Relaxed crystal structures

Ti3Ga2 (P4/mbm), relaxed in r2SCAN:
{"group": "P4/mbm", "cell": {"a": 6.935, "c": 3.422}, "sites": [["Ti", "2a", 0, 0, 0], ["Ti", "4h", 0.1751, 0.6751, 0.5], ["Ga", "4g", 0.3738, 0.8738, 0]]}

Ti4Ga3 (P6/mmm), relaxed in r2SCAN:
{"group": "P6/mmm", "cell": {"a": 5.088, "c": 4.859}, "sites": [["Ti", "2e", 0, 0, 0.2671], ["Ti", "2d", "1/3", "2/3", 0.5], ["Ga", "3f", 0.5, 0, 0]]}

Ti7Ga5 (P4/mmm), relaxed in r2SCAN:
{"group": "P4/mmm", "cell": {"a": 3.961, "c": 12.014}, "sites": [["Ga", "1a", 0, 0, 0], ["Ti", "1c", 0.5, 0.5, 0], ["Ti", "4i", 0, 0.5, 0.1701], ["Ga", "2g", 0, 0, 0.3362], ["Ga", "2h", 0.5, 0.5, 0.3363], ["Ti", "2e", 0, 0.5, 0.5]]}
